Relaxed structures: Ni on ZnSe(001)

The contact is strained to fit the semiconductor's face, in one or more orientations, and the learned potential PET-MAD chose the terminations. DFT then relaxed each cell, with the semiconductor's middle held.

A periodic cell with two interfaces (Ni79Se36Zn31), relaxed in r2SCAN:
146
Lattice="8.0145 0 0 0 8.0145 0 2.5212 -1.9171 37.761" pbc="T T T"
Se 0 2.004 0
Se 4.007 2.004 0
Se 0 6.011 0
Se 4.007 6.011 0
Zn 2.004 2.004 1.417
Zn 6.011 2.004 1.417
Zn 2.004 6.011 1.417
Zn 6.011 6.011 1.417
Se 2.004 0 2.834
Se 6.011 0 2.834
Se 2.004 4.007 2.834
Se 6.011 4.007 2.834
Zn 4.007 0 4.25
Zn 8.015 0 4.25
Zn 4.007 4.007 4.25
Zn 8.015 4.007 4.25
Se 8.015 6.012 5.648
Se 3.994 1.985 5.67
Se 8.033 2.003 5.668
Se 3.978 6.031 5.663
Zn 6.011 2.002 7.084
Zn 2.005 2.072 7.107
Zn 1.973 5.972 7.081
Zn 6 5.972 7.06
Se 6.348 -0.028 8.426
Se 2.145 4.038 8.52
Se 5.731 3.992 8.494
Se 1.963 0.018 8.707
Zn 7.932 4.174 9.107
Zn 4.222 -0.293 9.241
Zn 1.512 0.09 11.185
Se 6.476 1.67 11.504
Se 3.133 3.125 11.53
Se 7.99 5.027 11.504
Se 4.569 6.532 11.472
Ni 5.537 0.085 12.964
Ni 8.004 0.873 12.99
Ni 2.318 1.619 13.012
Ni 4.784 2.472 12.992
Ni 7.156 3.32 12.987
Ni 1.536 4.074 12.975
Ni 3.913 4.854 12.971
Ni 6.302 5.713 12.957
Ni 8.767 6.57 12.992
Ni 3.072 7.313 13.012
Ni 7.14 -0.71 14.668
Ni 1.527 0.073 14.695
Ni 3.938 0.871 14.676
Ni 6.352 1.685 14.671
Ni 8.751 2.483 14.678
Ni 3.141 3.29 14.669
Ni 5.54 4.098 14.668
Ni 7.933 4.905 14.666
Ni 2.324 5.692 14.673
Ni 4.739 6.488 14.668
Ni 3.14 -0.724 16.346
Ni 5.54 0.083 16.338
Ni 2.338 1.689 16.345
Ni 4.745 2.485 16.333
Ni 7.143 3.297 16.331
Ni 1.528 4.09 16.332
Ni 3.934 4.884 16.337
Ni 6.333 5.697 16.334
Ni 8.738 6.489 16.35
Ni 7.939 0.885 16.351
Ni 7.139 -0.723 18.019
Ni 1.529 0.081 18.017
Ni 3.937 0.886 18.015
Ni 6.339 1.688 18.017
Ni 8.742 2.488 18.011
Ni 3.139 3.287 18.014
Ni 5.541 4.091 18.014
Ni 7.941 4.891 18.017
Ni 2.334 5.691 18.014
Ni 4.735 6.491 18.02
Ni 3.131 -0.715 19.694
Ni 5.536 0.079 19.699
Ni 7.941 0.884 19.691
Ni 2.329 1.683 19.695
Ni 4.742 2.485 19.692
Ni 7.145 3.293 19.695
Ni 1.531 4.089 19.692
Ni 3.932 4.888 19.696
Ni 6.338 5.69 19.698
Ni 8.745 6.492 19.697
Ni 7.142 -0.719 21.363
Ni 1.525 0.083 21.374
Ni 3.928 0.882 21.365
Ni 6.348 1.682 21.364
Ni 8.753 2.489 21.366
Ni 3.13 3.291 21.364
Ni 5.541 4.085 21.372
Ni 7.95 4.888 21.377
Ni 2.324 5.698 21.368
Ni 4.732 6.49 21.37
Ni 3.134 -0.729 23.039
Ni 5.529 0.077 23.021
Ni 7.933 0.883 23.041
Ni 2.317 1.693 23.027
Ni 4.731 2.477 23.019
Ni 7.148 3.281 23.041
Ni 3.937 4.898 23.031
Ni 6.347 5.69 23.036
Ni 8.753 6.487 23.038
Ni 9.547 4.097 23.056
Ni 7.131 -0.746 24.701
Ni 9.507 0.098 24.728
Ni 3.922 0.921 24.689
Ni 6.237 1.675 24.737
Ni 3.165 3.243 24.726
Ni 8.737 2.502 24.752
Zn 5.506 4.019 24.794
Ni 8 4.898 24.76
Ni 2.38 5.71 24.756
Ni 4.755 6.512 24.756
Se 7.796 0.894 26.201
Se 9.701 4.057 26.239
Se 3.152 -0.562 26.268
Se 6.402 5.697 26.285
Zn 4.55 2.334 26.584
Zn 4.29 -0.202 28.534
Zn 8.448 0.213 28.618
Se 4.554 2.064 29.057
Se 8.541 6.008 29.202
Se 8.57 2.431 29.259
Se 4.528 5.687 29.331
Zn 2.471 2.123 30.686
Zn 6.626 2.109 30.672
Zn 2.5 6.071 30.67
Zn 6.552 6.075 30.657
Se 2.536 0.097 32.069
Se 6.522 0.091 32.067
Se 2.53 4.091 32.127
Se 6.526 4.083 32.114
Zn 4.525 0.086 33.511
Zn 8.532 0.086 33.511
Zn 4.525 4.094 33.511
Zn 8.532 4.094 33.511
Se 4.525 2.09 34.927
Se 8.532 2.09 34.927
Se 4.525 6.097 34.927
Se 8.532 6.097 34.927
Zn 2.521 2.09 36.344
Zn 6.529 2.09 36.344
Zn 2.521 6.097 36.344
Zn 6.529 6.097 36.344

A periodic cell with two interfaces (Ni123Se54Zn47), relaxed in r2SCAN:
224
Lattice="8.0145 0 0 0 12.0218 0 1.9862 -0.2908 36.6164" pbc="T T T"
Se 0 2.004 0
Se 4.007 2.004 0
Se 0 6.011 0
Se 4.007 6.011 0
Se 0 10.018 0
Se 4.007 10.018 0
Zn 2.004 2.004 1.417
Zn 6.011 2.004 1.417
Zn 2.004 6.011 1.417
Zn 6.011 6.011 1.417
Zn 2.004 10.018 1.417
Zn 6.011 10.018 1.417
Se 2.004 0 2.834
Se 6.011 0 2.834
Se 2.004 4.007 2.834
Se 6.011 4.007 2.834
Se 2.004 8.014 2.834
Se 6.011 8.014 2.834
Zn 4.007 0 4.25
Zn 8.015 0 4.25
Zn 4.007 4.007 4.25
Zn 8.015 4.007 4.25
Zn 4.007 8.014 4.25
Zn 8.015 8.014 4.25
Se 3.989 1.996 5.641
Se 7.996 6.018 5.641
Se 8.038 1.997 5.668
Se 4.03 6.017 5.668
Se 4.019 10.021 5.689
Se 8.026 10.015 5.689
Zn 5.994 2.077 7.005
Zn 1.986 5.936 7.004
Zn 2.029 1.95 7.096
Zn 6.036 6.063 7.096
Zn 2.019 10.017 7.105
Zn 6.026 10.016 7.105
Se 6.008 0.072 8.418
Se 2.021 3.962 8.439
Se 6.028 4.051 8.44
Se 1.999 7.94 8.419
Se 2.007 -0.03 8.591
Se 6.012 8.042 8.592
Zn 7.848 0.406 10.019
Zn 8.014 3.725 9.954
Zn 4.006 4.289 9.955
Zn 3.839 7.606 10.02
Zn 4.182 0.023 10.07
Zn 8.187 7.989 10.071
Ni 5.986 8.129 11.131
Ni 1.982 11.904 11.128
Se 5.525 2.175 11.2
Se 1.516 5.838 11.2
Se 2.027 2.236 11.435
Se 6.032 5.776 11.437
Se 2.07 9.566 11.399
Se 6.077 10.468 11.402
Ni 7.766 2.157 11.906
Ni 3.757 5.854 11.907
Ni 3.887 3.449 12.334
Ni 7.894 4.562 12.333
Ni 7.944 9.355 12.303
Ni 3.936 10.676 12.304
Ni 3.897 0.998 12.398
Ni 7.902 7.013 12.4
Ni 3.804 8.251 12.379
Ni 7.816 11.78 12.377
Ni 1.652 0.986 13.438
Ni 5.654 7.024 13.44
Ni 5.742 2.201 13.5
Ni 1.684 3.412 13.47
Ni 5.691 4.599 13.469
Ni 1.732 5.81 13.501
Ni 1.694 8.206 13.532
Ni 5.73 9.381 13.466
Ni 1.723 10.649 13.466
Ni 5.704 11.826 13.53
Ni 7.545 0.996 14.5
Ni 3.536 2.218 14.525
Ni 7.553 3.385 14.489
Ni 3.546 4.626 14.489
Ni 7.541 5.792 14.527
Ni 3.533 7.015 14.505
Ni 7.539 8.206 14.535
Ni 3.549 9.418 14.529
Ni 7.558 10.611 14.528
Ni 3.536 11.824 14.534
Ni 5.373 1.003 15.601
Ni 1.352 2.199 15.588
Ni 5.378 3.414 15.583
Ni 1.37 4.597 15.584
Ni 5.356 5.812 15.588
Ni 1.361 7.005 15.605
Ni 5.368 8.206 15.581
Ni 1.356 9.42 15.609
Ni 5.365 10.608 15.607
Ni 1.365 11.825 15.578
Ni 3.198 1.003 16.644
Ni 7.206 2.2 16.65
Ni 3.2 3.41 16.646
Ni 7.205 4.601 16.646
Ni 7.2 7.006 16.648
Ni 7.214 11.816 16.649
Ni 3.194 5.811 16.656
Ni 3.201 8.212 16.656
Ni 7.198 9.41 16.664
Ni 3.192 10.618 16.665
Ni 1.035 1.005 17.723
Ni 5.041 2.207 17.72
Ni 1.028 3.405 17.729
Ni 5.032 4.609 17.727
Ni 1.029 5.806 17.727
Ni 5.036 7.004 17.73
Ni 1.025 8.208 17.735
Ni 5.033 9.413 17.726
Ni 1.028 10.614 17.725
Ni 5.038 11.82 17.726
Ni 6.883 1.002 18.776
Ni 2.876 2.209 18.777
Ni 6.878 3.407 18.788
Ni 2.868 4.608 18.794
Ni 6.877 5.803 18.782
Ni 2.867 7.008 18.794
Ni 6.873 8.204 18.794
Ni 2.866 9.411 18.788
Ni 6.877 10.616 18.783
Ni 2.871 11.825 18.788
Ni 8.724 11.822 19.847
Ni 4.714 1.003 19.851
Ni 8.721 2.203 19.873
Ni 4.713 3.408 19.865
Ni 8.717 4.606 19.874
Ni 4.703 5.81 19.883
Ni 8.713 7.005 19.871
Ni 4.708 8.206 19.861
Ni 8.712 9.411 19.867
Ni 4.704 10.617 19.859
Ni 2.542 1.007 20.915
Ni 6.551 2.204 20.914
Ni 2.546 3.403 20.933
Ni 6.552 4.613 20.933
Ni 2.527 5.813 20.945
Ni 6.543 6.995 20.927
Ni 2.535 8.205 20.92
Ni 6.546 9.409 20.916
Ni 2.534 10.614 20.924
Ni 6.553 11.827 20.893
Ni 8.366 1.007 22.003
Ni 4.382 2.205 21.997
Ni 8.401 3.405 22.019
Ni 4.386 4.617 22.012
Ni 8.368 5.808 22.043
Ni 4.346 7.004 22.036
Ni 8.362 8.201 22.009
Ni 4.368 9.41 21.98
Ni 8.377 10.616 21.981
Ni 4.359 11.82 21.973
Ni 6.195 1.004 23.025
Ni 6.255 3.402 23.006
Ni 2.228 4.614 23.032
Ni 6.192 8.22 23.017
Ni 2.2 9.438 23.032
Ni 6.227 10.604 22.994
Ni 2.171 11.79 23.035
Ni 2.21 2.208 23.061
Ni 6.205 5.804 23.097
Ni 2.164 7.003 23.078
Ni 4.034 0.996 24.112
Ni 4.113 3.41 24.148
Ni 4.009 10.623 24.104
Ni 3.97 8.26 24.187
Ni 8.058 9.444 24.165
Ni 8.006 11.791 24.162
Ni 8.045 2.176 24.27
Ni 8.094 4.605 24.271
Ni 4.014 5.824 24.305
Ni 8.014 6.997 24.259
Se 1.852 0.891 25.123
Se 1.808 8.332 25.137
Se 5.824 7.088 25.208
Ni 5.878 9.454 25.154
Se 5.829 11.789 25.154
Se 6.289 3.396 25.294
Se 2.312 4.51 25.332
Zn 8.071 5.713 26.552
Zn 7.744 9.757 26.669
Zn 7.949 1.816 26.797
Zn 4.11 9.728 26.752
Zn 3.976 5.671 26.946
Se 3.905 11.773 28.014
Se 4.106 3.588 28.103
Se 7.977 7.705 28.107
Se 7.95 11.757 28.11
Se 8.1 3.806 28.2
Se 3.932 7.727 28.194
Zn 2.172 3.715 29.54
Zn 2.022 11.718 29.498
Zn 5.843 11.719 29.466
Zn 6.006 3.721 29.56
Zn 1.918 7.724 29.598
Zn 5.988 7.71 29.569
Se 1.991 1.701 30.95
Se 5.997 1.685 30.948
Se 5.99 9.736 30.945
Se 1.991 5.712 30.976
Se 6.001 5.72 30.98
Se 1.969 9.74 30.965
Zn 3.99 1.713 32.366
Zn 7.997 1.713 32.366
Zn 3.99 5.72 32.366
Zn 7.997 5.72 32.366
Zn 3.99 9.727 32.366
Zn 7.997 9.727 32.366
Se 3.99 3.716 33.783
Se 7.997 3.716 33.783
Se 3.99 7.724 33.783
Se 7.997 7.724 33.783
Se 3.99 11.731 33.783
Se 7.997 11.731 33.783
Zn 1.986 3.716 35.2
Zn 5.994 3.716 35.2
Zn 1.986 7.724 35.2
Zn 5.994 7.724 35.2
Zn 1.986 11.731 35.2
Zn 5.994 11.731 35.2

A periodic cell with two interfaces (Ni104Se45Zn38), relaxed in r2SCAN:
187
Lattice="4.0073 8.0145 0 -8.0145 4.0073 0 3.3877 3.1687 37.5435" pbc="T T T"
Se -4.007 2.004 0
Se 0 2.004 0
Se -4.007 6.011 0
Se 0 6.011 0
Se -4.007 10.018 0
Zn -2.004 2.004 1.417
Zn -6.011 6.011 1.417
Zn -2.004 6.011 1.417
Zn 2.004 6.011 1.417
Zn -2.004 10.018 1.417
Se -6.011 4.007 2.834
Se -2.004 4.007 2.834
Se 2.004 4.007 2.834
Se -2.004 8.014 2.834
Se 2.004 8.014 2.834
Zn -4.007 4.007 4.25
Zn 0 4.007 4.25
Zn -4.007 8.014 4.25
Zn 0 8.014 4.25
Zn 4.007 8.015 4.25
Se -0.041 6.002 5.627
Se 0.035 10.037 5.639
Se -0.031 1.985 5.679
Se -3.954 6.006 5.694
Se -3.992 10.03 5.688
Zn 1.95 5.998 7.023
Zn -6 6.098 7.006
Zn -1.937 9.96 7.033
Zn -2.034 2.011 7.157
Zn -1.931 5.988 7.19
Se 1.702 4.009 8.458
Se 1.716 7.964 8.466
Se -1.806 8.061 8.516
Se -5.823 4.044 8.57
Se -2.159 3.98 8.598
Zn -4.062 7.955 8.833
Zn 3.926 8.176 8.959
Zn -1.528 3.715 10.868
Zn -5.175 4.229 10.972
Se 2.66 5.85 11.335
Se -0.683 6.481 11.34
Se -4.036 7.21 11.347
Se 3.814 9.182 11.32
Se 0.144 9.953 11.252
Ni 2.257 3.977 12.738
Ni 0.093 2.844 12.844
Ni -3.282 3.681 12.781
Ni -0.229 8.287 12.836
Ni -3.59 9.214 12.763
Ni 1.945 9.551 12.786
Ni -1.476 10.475 12.85
Ni -1.145 4.885 12.902
Ni -4.56 5.706 12.878
Ni 1.003 6.149 12.868
Ni -2.346 7.038 12.854
Ni 3.21 7.427 12.86
Ni -2.646 12.608 12.892
Ni 1.789 2.314 14.562
Ni -1.607 3.214 14.573
Ni 0.586 4.425 14.568
Ni -2.847 5.327 14.577
Ni 2.72 5.684 14.558
Ni -0.674 6.616 14.587
Ni -4.063 7.521 14.558
Ni 1.483 7.853 14.579
Ni -1.929 8.769 14.557
Ni 3.622 9.086 14.578
Ni 0.262 9.984 14.56
Ni -3.13 10.893 14.561
Ni -0.993 12.136 14.585
Ni 0.094 2.757 16.278
Ni 2.255 3.983 16.274
Ni -1.139 4.904 16.269
Ni -4.531 5.83 16.26
Ni 1.034 6.143 16.271
Ni -2.379 7.068 16.267
Ni 3.173 7.376 16.267
Ni -0.215 8.298 16.271
Ni -3.604 9.218 16.269
Ni 1.941 9.527 16.28
Ni -1.451 10.441 16.28
Ni 0.715 11.677 16.283
Ni -2.684 12.608 16.267
Ni 1.786 2.281 17.984
Ni -1.599 3.203 17.994
Ni 0.556 4.454 17.988
Ni -2.833 5.373 17.983
Ni 2.719 5.675 17.989
Ni -0.677 6.598 17.98
Ni -4.073 7.527 17.987
Ni 1.482 7.835 17.998
Ni -1.909 8.751 17.995
Ni 3.646 9.068 17.988
Ni 0.241 9.991 17.991
Ni -3.148 10.918 17.988
Ni -0.982 12.143 17.984
Ni 0.089 2.751 19.715
Ni 2.255 3.98 19.709
Ni -1.137 4.906 19.717
Ni -4.53 5.824 19.708
Ni 1.008 6.137 19.71
Ni -2.377 7.06 19.704
Ni 3.179 7.371 19.717
Ni -0.214 8.297 19.713
Ni -3.611 9.225 19.718
Ni 1.946 9.523 19.714
Ni -1.452 10.444 19.714
Ni 0.716 11.689 19.707
Ni -2.675 12.614 19.715
Ni 1.792 2.29 21.425
Ni 0.555 4.442 21.436
Ni -2.83 5.362 21.432
Ni 2.691 5.68 21.432
Ni -0.677 6.609 21.435
Ni -4.073 7.518 21.429
Ni 1.477 7.835 21.43
Ni -1.914 8.748 21.434
Ni 3.638 9.071 21.445
Ni 0.255 9.987 21.435
Ni -3.147 10.911 21.434
Ni 2.406 11.223 21.439
Ni -0.971 12.14 21.416
Ni 2.225 3.978 23.15
Ni -4.525 5.825 23.131
Ni -2.381 7.05 23.124
Ni 3.142 7.383 23.147
Ni 5.341 8.59 23.112
Ni -3.637 9.204 23.114
Ni -1.423 10.464 23.132
Ni 0.712 11.66 23.147
Ni -1.131 4.908 23.151
Ni 1.021 6.161 23.158
Ni -0.216 8.293 23.15
Ni 1.951 9.536 23.156
Ni 4.133 10.762 23.151
Ni -1.976 8.785 24.805
Ni -3.143 10.941 24.802
Ni -1.012 12.1 24.847
Ni 0.592 4.457 24.938
Ni -2.832 5.339 24.864
Ni 2.639 5.699 24.862
Ni -0.683 6.602 24.905
Ni -4.094 7.498 24.88
Ni 3.743 9.034 24.853
Ni 0.275 10.015 24.939
Ni 5.783 10.271 24.894
Ni 2.442 11.217 24.888
Ni 1.481 7.856 25
Se -3.701 9.313 26.33
Se -1.144 4.885 26.435
Se -4.504 5.693 26.432
Se -0.465 8.376 26.401
Se 2.269 9.54 26.442
Zn 5.227 8.313 26.767
Zn 1.379 3.451 26.943
Zn 1.389 6.181 26.886
Zn -2.618 9.178 28.704
Se 1.346 11.304 28.937
Se 1.391 7.238 29.009
Se -2.591 6.931 29.082
Se -2.59 11.459 29.068
Se 5.365 11.012 29.189
Zn 3.221 11.201 30.388
Zn -0.578 7.097 30.467
Zn -4.584 7.156 30.48
Zn 3.319 7.219 30.455
Zn -0.411 11.228 30.494
Se -0.622 9.172 31.847
Se -0.613 5.135 31.909
Se 3.402 5.191 31.858
Se 3.372 9.201 31.88
Se -0.62 13.194 31.927
Zn 1.384 5.172 33.293
Zn -2.623 9.18 33.293
Zn 1.384 9.18 33.293
Zn 5.391 9.18 33.293
Zn 1.384 13.187 33.293
Se -2.623 7.176 34.71
Se 1.384 7.176 34.71
Se -2.623 11.183 34.71
Se 1.384 11.183 34.71
Se 5.391 11.183 34.71
Zn -4.627 7.176 36.127
Zn -0.62 7.176 36.127
Zn 3.388 7.176 36.127
Zn -0.62 11.183 36.127
Zn 3.388 11.183 36.127

A periodic cell with two interfaces (Ni106Se41Zn40), relaxed in r2SCAN:
187
Lattice="4.0073 8.0145 0 -8.0145 4.0073 0 1.9623 -4.2551 36.649" pbc="T T T"
Se -4.007 2.004 0
Se 0 2.004 0
Se -4.007 6.011 0
Se 0 6.011 0
Se -4.007 10.018 0
Zn -2.004 2.004 1.417
Zn -6.011 6.011 1.417
Zn -2.004 6.011 1.417
Zn 2.004 6.011 1.417
Zn -2.004 10.018 1.417
Se -6.011 4.007 2.834
Se -2.004 4.007 2.834
Se 2.004 4.007 2.834
Se -2.004 8.014 2.834
Se 2.004 8.014 2.834
Zn 0 0 4.25
Zn -4.007 4.007 4.25
Zn 0 4.007 4.25
Zn -4.007 8.014 4.25
Zn 0 8.014 4.25
Se -3.983 10.028 5.594
Se -3.906 2 5.664
Se 0.026 2 5.678
Se -4.028 5.998 5.684
Se -0.065 6.021 5.672
Zn 2.004 6.025 6.967
Zn -1.92 10.042 6.976
Zn -6.012 6 7.127
Zn -1.933 2.025 7.154
Zn -2.042 6.022 7.171
Se -2.559 8.15 8.264
Se 1.704 4.079 8.435
Se 2.341 7.929 8.377
Se -5.803 3.948 8.515
Se -1.957 3.993 8.608
Zn -3.917 3.859 10.094
Zn -0.07 4.42 10.244
Zn -7.224 3.122 10.313
Zn 2.87 4.493 10.446
Zn 2.082 7.123 10.544
Ni -2.659 8.707 10.509
Se -0.317 9.199 10.739
Se 0.446 1.802 10.811
Se -2.637 6.329 10.855
Ni 1.234 5.615 12.236
Ni 3.726 5.949 12.184
Ni -0.616 0.371 12.287
Ni -5.83 2.265 12.283
Ni -3.356 2.604 12.293
Ni -0.927 2.903 12.314
Ni 1.588 3.206 12.289
Ni -6.116 4.687 12.295
Ni -3.716 4.966 12.325
Ni -1.167 5.301 12.305
Ni -3.999 7.487 12.343
Ni -1.472 7.771 12.414
Ni 0.941 8.108 12.373
Ni 0.793 -0.701 13.986
Ni -1.977 1.485 14.011
Ni 0.49 1.782 14.018
Ni -4.768 3.633 14.014
Ni -2.287 3.929 14.015
Ni 0.189 4.259 14.011
Ni 2.639 4.569 13.982
Ni -5.072 6.101 14.014
Ni -2.584 6.391 14.041
Ni -0.101 6.692 14.035
Ni 2.347 7.006 13.974
Ni -2.924 8.895 14.013
Ni -4.454 1.185 14.052
Ni -0.593 0.39 15.708
Ni 1.87 0.699 15.716
Ni -5.846 2.247 15.729
Ni -3.36 2.562 15.73
Ni -0.895 2.86 15.716
Ni 1.569 3.176 15.721
Ni -3.684 5.021 15.726
Ni -1.199 5.321 15.731
Ni 1.267 5.628 15.731
Ni 3.721 5.95 15.717
Ni -3.987 7.491 15.71
Ni -1.517 7.795 15.72
Ni 0.959 8.099 15.715
Ni 0.794 -0.68 17.442
Ni -4.447 1.167 17.435
Ni -1.976 1.473 17.434
Ni 0.488 1.783 17.429
Ni 2.951 2.091 17.435
Ni -4.754 3.627 17.441
Ni -2.287 3.944 17.44
Ni 0.182 4.247 17.445
Ni 2.65 4.557 17.445
Ni -2.594 6.41 17.434
Ni -0.127 6.718 17.44
Ni 2.338 7.021 17.435
Ni -2.908 8.872 17.44
Ni -3.056 0.089 19.159
Ni -0.593 0.404 19.155
Ni 1.87 0.701 19.16
Ni -5.83 2.246 19.168
Ni -3.364 2.546 19.157
Ni -0.895 2.861 19.16
Ni 1.569 3.166 19.162
Ni -3.675 5.017 19.159
Ni -1.211 5.329 19.162
Ni 1.255 5.64 19.162
Ni 3.727 5.947 19.16
Ni -3.984 7.486 19.159
Ni -1.513 7.796 19.158
Ni -1.664 -0.982 20.872
Ni 0.791 -0.679 20.881
Ni -4.439 1.163 20.893
Ni -1.984 1.474 20.886
Ni 0.482 1.78 20.893
Ni 2.952 2.079 20.877
Ni -4.747 3.627 20.886
Ni -2.289 3.928 20.873
Ni 0.179 4.25 20.882
Ni 2.652 4.564 20.873
Ni -2.603 6.413 20.871
Ni -0.128 6.724 20.887
Ni -2.899 8.877 20.887
Ni -3.038 0.097 22.636
Ni -0.604 0.391 22.628
Ni 1.871 0.693 22.597
Ni -5.831 2.249 22.591
Ni -3.348 2.551 22.623
Ni -0.921 2.843 22.596
Ni 1.583 3.182 22.57
Ni 4.044 3.478 22.596
Ni -3.675 5.002 22.597
Ni -1.228 5.319 22.559
Ni 1.28 5.662 22.576
Ni 3.713 5.956 22.6
Ni -1.527 7.798 22.599
Ni 0.198 4.291 24.204
Ni -0.135 6.71 24.241
Ni 0.758 -0.659 24.327
Ni -4.418 1.143 24.327
Ni 0.487 1.767 24.271
Ni 3.006 2.049 24.291
Ni -4.729 3.655 24.319
Ni -2.304 3.938 24.333
Ni 2.673 4.601 24.314
Ni 5.069 4.839 24.3
Ni -2.646 6.416 24.322
Ni -1.652 -1.014 24.381
Ni -1.985 1.474 24.432
Se -5.854 2.2 25.804
Se 1.644 3.135 25.763
Se -1.222 5.448 25.871
Zn -3.166 -0.17 26.081
Ni -0.728 3.094 26.111
Zn -0.529 0.621 26.178
Zn -3.156 2.547 26.315
Zn 3.553 5.691 26.387
Zn -3.9 5.862 26.53
Se 3.981 3.808 28.027
Se -3.988 3.971 28.11
Se -0.113 -0.543 28.194
Se -3.961 0.094 28.254
Se -0.175 3.21 28.362
Zn 1.975 -0.249 29.509
Zn 1.949 3.719 29.468
Zn -2.063 7.836 29.485
Zn -2.058 -0.246 29.67
Zn -2.068 3.84 29.658
Se 1.966 -2.225 30.965
Se 1.976 1.735 30.96
Se -2.055 1.78 31.049
Se 1.952 5.699 30.97
Se -2.041 5.862 30.977
Zn -0.041 -2.251 32.399
Zn -4.049 1.756 32.399
Zn -0.041 1.756 32.399
Zn 3.966 1.756 32.399
Zn -0.041 5.763 32.399
Se -4.049 -0.248 33.815
Se -0.041 -0.248 33.815
Se -4.049 3.759 33.815
Se -0.041 3.759 33.815
Se 3.966 3.759 33.815
Zn -2.045 -0.248 35.232
Zn 1.962 -0.248 35.232
Zn -2.045 3.759 35.232
Zn 1.962 3.759 35.232
Zn -2.045 7.767 35.232
